Relaxed crystal structures

Sc4Te5Se (C2/m), relaxed in r2SCAN:
{"group": "C2/m", "cell": {"a": 7.11, "b": 12.437, "c": 7.114, "beta": 110.84}, "sites": [["Sc", "8j", 0.2381, 0.1583, 0.2415], ["Se", "2a", 0, 0, 0], ["Te", "2d", 0, 0.5, 0.5], ["Te", "4g", 0, 0.3295, 0], ["Te", "4h", 0, 0.177, 0.5]]}

ScSe5 (Cmcm), relaxed in r2SCAN:
{"group": "Cmcm", "cell": {"a": 3.538, "b": 14.798, "c": 12.357}, "sites": [["Sc", "4c", 0, 0.1761, 0.25], ["Se", "4c", 0, 0.8147, 0.25], ["Se", "8f", 0, 0.2807, 0.0639], ["Se", "8f", 0, 0.4455, 0.6563]]}

ScSe5 (P-1), relaxed in r2SCAN:
{"group": "P-1", "cell": {"a": 7.619, "b": 7.028, "c": 7.808, "alpha": 88.31, "beta": 107.72, "gamma": 120.11}, "sites": [["Sc", "2i", 0.3155, 0.6476, -0.0225], ["Se", "2i", 0.4959, 0.0076, 0.2243], ["Se", "2i", 0.0585, 0.3696, 0.198], ["Se", "2i", 0.7427, 0.7741, 0.0257], ["Se", "2i", 1.0252, 0.6059, 0.3746], ["Se", "2i", 0.669, 0.7991, 0.3001]]}
